Relaxed structures: Pm-3m KMgF3(100) on Fd-3m Ge(110)

3 cells of KMgF3(100) on 2 of Ge(110), with [010] along [1-10]; the film is strained by +1.3% and −4.5% in the plane and +1.2% along its normal. The learned potential PET-MAD placed the film on the substrate, for up to three pairs of terminations. DFT then relaxed up to 6 Å on each side of the interface, with the rest of the substrate held and the rest of the film rigid, and the same atoms of each slab alone.

The interface (45 F, 44 Ge, 4 H, 15 K and 15 Mg atoms), relaxed in r2SCAN+rVV10:
123
Lattice="4.0008 0 0 0 11.316 0 0 0 56" pbc="T T F"
H 0.011 1.942 6.796
H 2.002 5.136 6.792
H 0.011 7.6 6.796
H 2.002 10.794 6.792
Ge 0.004 2.852 8.038
Ge 2.004 4.229 8.038
Ge 0.004 8.509 8.038
Ge 2.004 9.887 8.038
Ge 2.004 0.001 10.01
Ge 0.004 1.418 10.009
Ge 2.004 5.659 10.01
Ge 0.004 7.076 10.009
Ge 0.002 2.829 12.012
Ge 2.003 4.246 12.011
Ge 0.002 8.487 12.012
Ge 2.003 9.904 12.011
Ge 2 0 14.012
Ge 0 1.414 14.012
Ge 2 5.658 14.012
Ge 0 7.073 14.012
Ge 0 2.829 16.013
Ge 2 4.244 16.013
Ge 0 8.487 16.013
Ge 2 9.902 16.013
Ge 2 0 18.013
Ge 0 1.414 18.013
Ge 2 5.658 18.013
Ge 0 7.073 18.013
Ge 0 2.829 20.014
Ge 2 4.244 20.014
Ge 0 8.487 20.014
Ge 2 9.902 20.014
Ge 2 0 22.014
Ge 0 1.414 22.014
Ge 2 5.658 22.014
Ge 0 7.073 22.014
Ge 0.002 2.82 24.022
Ge 2.003 4.241 24.02
Ge 0.003 8.484 24.023
Ge 2.003 9.906 24.02
Ge 3.997 1.418 26.025
Ge 1.996 11.278 26.047
Ge 2.009 5.665 26.062
Ge 0.009 7.077 26.073
Ge 2.015 3.774 27.587
Ge 0.021 8.986 27.591
Ge 0.013 2.53 28.289
Ge 2.019 10.239 28.355
F 0.063 7.561 30.773
F 0.063 3.813 31.108
F 0.061 11.287 31.125
Mg 0.061 1.882 31.181
F 2.061 1.897 31.195
Mg 0.063 5.706 31.211
F 2.063 5.699 31.154
Mg 0.065 9.404 31.255
F 2.065 9.376 31.284
K 2.064 0.015 33.127
K 2.064 3.774 33.106
F 0.063 1.895 33.171
F 0.064 5.745 33.167
K 2.065 7.542 33.192
F 0.065 9.354 33.201
F 0.065 0.002 35.161
Mg 0.065 1.892 35.172
F 2.065 1.894 35.181
F 0.065 3.782 35.153
Mg 0.065 5.663 35.188
F 2.065 5.66 35.172
F 0.065 7.546 35.215
Mg 0.065 9.433 35.197
F 2.065 9.434 35.188
K 2.066 0.005 37.187
F 0.065 1.891 37.187
K 2.066 3.777 37.187
F 0.065 5.663 37.187
K 2.066 7.549 37.187
F 0.065 9.435 37.187
F 0.065 0.005 39.187
Mg 0.065 1.891 39.187
F 2.066 1.891 39.187
F 0.065 3.777 39.187
Mg 0.065 5.663 39.187
F 2.066 5.663 39.187
F 0.065 7.549 39.187
Mg 0.065 9.435 39.187
F 2.066 9.435 39.187
K 2.066 0.005 41.186
F 0.065 1.891 41.186
K 2.066 3.777 41.186
F 0.065 5.663 41.186
K 2.066 7.549 41.186
F 0.065 9.435 41.186
F 0.065 0.005 43.186
Mg 0.065 1.891 43.186
F 2.066 1.891 43.186
F 0.065 3.777 43.186
Mg 0.065 5.663 43.186
F 2.066 5.663 43.186
F 0.065 7.549 43.186
Mg 0.065 9.435 43.186
F 2.066 9.435 43.186
K 2.062 0 45.184
F 0.063 1.89 45.191
K 2.062 3.772 45.184
F 0.063 5.662 45.191
K 2.062 7.544 45.184
F 0.063 9.434 45.191
F 0.062 0.005 47.188
Mg 0.063 1.891 47.202
F 2.063 1.891 47.192
F 0.062 3.777 47.188
Mg 0.063 5.663 47.202
F 2.063 5.663 47.192
F 0.062 7.549 47.188
Mg 0.063 9.435 47.202
F 2.063 9.435 47.192
K 2.066 0.005 49.149
K 2.066 3.777 49.149
K 2.066 7.549 49.149
F 0.064 1.891 49.202
F 0.064 5.663 49.202
F 0.064 9.436 49.202

The strained slab of Pm-3m KMgF3(100) alone (45 F, 15 K and 15 Mg atoms), relaxed in r2SCAN+rVV10:
75
Lattice="4.0008 0 0 0 11.316 0 0 0 32" pbc="T T F"
F 0.067 0.005 6.897
F 0.067 3.777 6.897
F 0.067 7.549 6.897
Mg 0.07 1.891 7.132
F 2.07 1.89 7.108
Mg 0.07 5.663 7.132
F 2.07 5.662 7.108
Mg 0.07 9.435 7.132
F 2.07 9.434 7.108
K 2.072 0.004 9.043
K 2.072 3.776 9.043
K 2.072 7.548 9.043
F 0.07 1.89 9.088
F 0.07 5.662 9.088
F 0.07 9.434 9.088
F 0.07 0.004 11.08
Mg 0.072 1.891 11.09
F 2.072 1.89 11.082
F 0.07 3.776 11.08
Mg 0.072 5.663 11.09
F 2.072 5.662 11.082
F 0.07 7.548 11.08
Mg 0.072 9.435 11.09
F 2.072 9.434 11.082
K 2.073 0.004 13.088
F 0.072 1.889 13.088
K 2.073 3.776 13.088
F 0.072 5.662 13.088
K 2.073 7.548 13.088
F 0.072 9.434 13.088
F 0.072 0.004 15.088
Mg 0.072 1.889 15.088
F 2.073 1.889 15.088
F 0.072 3.776 15.088
Mg 0.072 5.662 15.088
F 2.073 5.662 15.088
F 0.072 7.548 15.088
Mg 0.072 9.434 15.088
F 2.073 9.434 15.088
K 2.073 0.004 17.088
F 0.072 1.889 17.088
K 2.073 3.776 17.088
F 0.072 5.662 17.088
K 2.073 7.548 17.088
F 0.072 9.434 17.088
F 0.072 0.004 19.087
Mg 0.072 1.889 19.087
F 2.073 1.889 19.087
F 0.072 3.776 19.087
Mg 0.072 5.662 19.087
F 2.073 5.662 19.087
F 0.072 7.548 19.087
Mg 0.072 9.434 19.087
F 2.073 9.434 19.087
K 2.069 -0.001 21.085
F 0.07 1.889 21.093
K 2.069 3.771 21.085
F 0.07 5.661 21.093
K 2.069 7.543 21.085
F 0.07 9.433 21.093
F 0.069 0.004 23.09
Mg 0.07 1.889 23.104
F 2.07 1.89 23.093
F 0.069 3.776 23.09
Mg 0.07 5.662 23.104
F 2.07 5.662 23.093
F 0.069 7.548 23.09
Mg 0.07 9.434 23.104
F 2.07 9.434 23.093
K 2.073 0.004 25.05
K 2.073 3.776 25.05
K 2.073 7.548 25.05
F 0.071 1.89 25.103
F 0.071 5.662 25.103
F 0.071 9.434 25.103

The interface (45 F, 44 Ge, 4 H, 15 K and 15 Mg atoms), relaxed in r2SCAN+rVV10:
123
Lattice="4.0008 0 0 0 11.316 0 0 0 56" pbc="T T F"
H 0.011 1.942 6.611
H 2.002 5.136 6.608
H 0.011 7.6 6.611
H 2.002 10.794 6.608
Ge 0.004 2.852 7.853
Ge 2.004 4.229 7.853
Ge 0.004 8.509 7.853
Ge 2.004 9.887 7.853
Ge 2.004 0.001 9.825
Ge 0.004 1.418 9.824
Ge 2.004 5.659 9.825
Ge 0.004 7.076 9.824
Ge 0.002 2.829 11.827
Ge 2.003 4.246 11.827
Ge 0.002 8.487 11.827
Ge 2.003 9.904 11.827
Ge 2 0 13.828
Ge 0 1.414 13.828
Ge 2 5.658 13.828
Ge 0 7.073 13.828
Ge 0 2.829 15.828
Ge 2 4.244 15.828
Ge 0 8.487 15.828
Ge 2 9.902 15.828
Ge 2 0 17.828
Ge 0 1.414 17.828
Ge 2 5.658 17.828
Ge 0 7.073 17.828
Ge 0 2.829 19.829
Ge 2 4.244 19.829
Ge 0 8.487 19.829
Ge 2 9.902 19.829
Ge 2 0 21.829
Ge 0 1.414 21.829
Ge 2 5.658 21.829
Ge 0 7.073 21.829
Ge 4 2.822 23.841
Ge 3.998 8.483 23.833
Ge 1.999 9.904 23.833
Ge 1.998 4.252 23.852
Ge 0.007 1.411 25.844
Ge 1.992 5.677 25.902
Ge 3.991 7.1 25.894
Ge 2.01 11.268 25.866
Ge 1.993 3.745 27.389
Ge 3.962 9.016 27.413
Ge 3.996 2.484 28.121
Ge 1.966 10.255 28.211
K 3.862 0.279 31.183
F 1.863 2.162 31.192
F 1.858 5.892 31.171
K 3.857 7.769 31.232
F 1.854 9.63 31.158
K 3.859 4.015 31.267
F 1.859 0.239 33.168
Mg 1.86 2.126 33.169
F 3.86 2.126 33.196
F 1.859 4.015 33.219
Mg 1.858 5.899 33.167
F 3.858 5.903 33.185
F 1.858 7.784 33.192
Mg 1.857 9.671 33.151
F 3.858 9.67 33.166
K 3.859 0.237 35.182
F 1.859 2.117 35.186
K 3.859 4.011 35.194
F 1.858 5.904 35.186
K 3.858 7.788 35.188
F 1.858 9.673 35.177
F 1.858 0.24 37.188
Mg 1.858 2.126 37.188
F 3.859 2.126 37.188
F 1.858 4.012 37.188
Mg 1.858 5.898 37.188
F 3.859 5.898 37.188
F 1.858 7.784 37.188
Mg 1.858 9.67 37.188
F 3.859 9.67 37.188
K 3.859 0.24 39.188
F 1.858 2.126 39.188
K 3.859 4.012 39.188
F 1.858 5.898 39.188
K 3.859 7.784 39.188
F 1.858 9.67 39.188
F 1.858 0.24 41.188
Mg 1.858 2.126 41.188
F 3.859 2.126 41.188
F 1.858 4.012 41.188
Mg 1.858 5.898 41.188
F 3.859 5.898 41.188
F 1.858 7.784 41.188
Mg 1.858 9.67 41.188
F 3.859 9.67 41.188
K 3.859 0.24 43.187
F 1.858 2.126 43.187
K 3.859 4.012 43.187
F 1.858 5.898 43.187
K 3.859 7.784 43.187
F 1.858 9.67 43.187
F 1.856 0.241 45.195
Mg 1.859 2.127 45.186
F 3.858 2.126 45.193
F 1.856 4.013 45.195
Mg 1.859 5.899 45.186
F 3.858 5.898 45.193
F 1.856 7.785 45.195
Mg 1.859 9.671 45.186
F 3.858 9.67 45.193
K 3.856 0.239 47.231
F 1.858 2.126 47.189
K 3.856 4.011 47.231
F 1.858 5.898 47.189
K 3.856 7.783 47.231
F 1.858 9.67 47.189
Mg 1.857 2.128 49.142
Mg 1.857 5.9 49.142
Mg 1.857 9.672 49.142
F 3.858 2.125 49.163
F 3.858 5.897 49.163
F 3.858 9.669 49.163
F 1.852 0.243 49.377
F 1.852 4.015 49.377
F 1.852 7.787 49.377

The strained slab of Pm-3m KMgF3(100) alone (45 F, 15 K and 15 Mg atoms), relaxed in r2SCAN+rVV10:
75
Lattice="4.0008 0 0 0 11.316 0 0 0 32" pbc="T T F"
F 1.858 2.123 6.898
F 1.858 5.895 6.898
F 1.858 9.667 6.898
K 3.859 0.237 6.954
K 3.859 4.008 6.954
K 3.859 7.781 6.954
F 1.858 0.237 8.915
Mg 1.858 2.123 8.889
F 3.858 2.123 8.905
F 1.858 4.009 8.915
Mg 1.858 5.895 8.889
F 3.858 5.895 8.905
F 1.858 7.781 8.915
Mg 1.858 9.667 8.889
F 3.858 9.667 8.905
K 3.86 0.236 10.915
F 1.859 2.123 10.907
K 3.86 4.008 10.915
F 1.859 5.895 10.907
K 3.86 7.78 10.915
F 1.859 9.667 10.907
F 1.859 0.237 12.914
Mg 1.859 2.123 12.914
F 3.859 2.123 12.914
F 1.859 4.009 12.914
Mg 1.859 5.895 12.914
F 3.859 5.895 12.914
F 1.859 7.781 12.914
Mg 1.859 9.667 12.914
F 3.859 9.667 12.914
K 3.859 0.237 14.913
F 1.859 2.123 14.913
K 3.859 4.009 14.913
F 1.859 5.895 14.913
K 3.859 7.781 14.913
F 1.859 9.667 14.913
F 1.859 0.237 16.913
Mg 1.859 2.123 16.913
F 3.859 2.123 16.913
F 1.859 4.009 16.913
Mg 1.859 5.895 16.913
F 3.859 5.895 16.913
F 1.859 7.781 16.913
Mg 1.859 9.667 16.913
F 3.859 9.667 16.913
K 3.859 0.237 18.913
F 1.859 2.123 18.913
K 3.859 4.009 18.913
F 1.859 5.895 18.913
K 3.859 7.781 18.913
F 1.859 9.667 18.913
F 1.857 0.237 20.92
Mg 1.86 2.124 20.911
F 3.859 2.123 20.918
F 1.857 4.01 20.92
Mg 1.86 5.896 20.911
F 3.859 5.895 20.918
F 1.857 7.782 20.92
Mg 1.86 9.668 20.911
F 3.859 9.667 20.918
F 1.859 2.123 22.915
F 1.859 5.895 22.915
F 1.859 9.667 22.915
K 3.857 0.236 22.956
K 3.857 4.008 22.956
K 3.857 7.779 22.956
Mg 1.858 2.125 24.868
F 3.858 2.121 24.888
Mg 1.858 5.897 24.868
F 3.858 5.893 24.888
Mg 1.858 9.669 24.868
F 3.858 9.665 24.888
F 1.853 0.239 25.103
F 1.853 4.011 25.103
F 1.853 7.783 25.103
